Relaxed point defects in AgHg2Zr3 (Cmmm)

Each is one defect in a periodic cell, named by the atoms that it adds and removes. Nearby atoms may have rearranged, and its site needn't be the most stable one. Unless it was free, the lattice is the bulk crystal's, which may come from another functional.

One Ag vacancy (Ag8Hg18Zr27), relaxed in r2SCAN:
53
Lattice="-6.5882 -6.6056 0 13.1765 0 0 0 0 12.891" pbc="T T T"
Hg 0 -4.474 0
Hg -4.381 -4.427 0
Hg 4.381 -4.427 0
Hg 2.207 -2.178 0
Hg 10.97 -2.178 0
Hg 6.588 -2.132 0
Ag 4.392 0 0
Ag 8.784 0 0
Zr 6.588 -4.421 2.118
Zr 0 -2.184 2.118
Zr 2.178 0 2.098
Zr 10.998 0 2.098
Zr -2.2 -4.423 2.156
Zr 2.2 -4.423 2.156
Zr 4.388 -2.183 2.156
Zr 8.788 -2.183 2.156
Zr 6.588 0 2.156
Hg -4.401 -4.473 4.286
Hg 0 -4.453 4.296
Hg 4.401 -4.473 4.286
Hg 6.588 -2.153 4.296
Hg 2.187 -2.132 4.286
Hg 10.989 -2.132 4.286
Ag 0 0 4.262
Ag 4.381 0 4.292
Ag 8.795 0 4.292
Zr -2.199 -4.415 6.445
Zr 2.199 -4.415 6.445
Zr 6.588 -4.425 6.445
Zr 0 -2.181 6.445
Zr 4.389 -2.191 6.445
Zr 8.787 -2.191 6.445
Zr 2.193 0 6.445
Zr 6.588 0 6.445
Zr 10.983 0 6.445
Hg -4.401 -4.473 8.605
Hg 0 -4.453 8.594
Hg 4.401 -4.473 8.605
Hg 6.588 -2.153 8.595
Hg 2.187 -2.132 8.605
Hg 10.989 -2.132 8.605
Ag 0 0 8.629
Ag 4.381 0 8.599
Ag 8.795 0 8.599
Zr -2.2 -4.423 10.735
Zr 2.2 -4.423 10.735
Zr 4.388 -2.183 10.735
Zr 8.788 -2.183 10.735
Zr 6.588 0 10.735
Zr 6.588 -4.421 10.773
Zr 0 -2.184 10.773
Zr 2.178 0 10.792
Zr 10.998 0 10.792
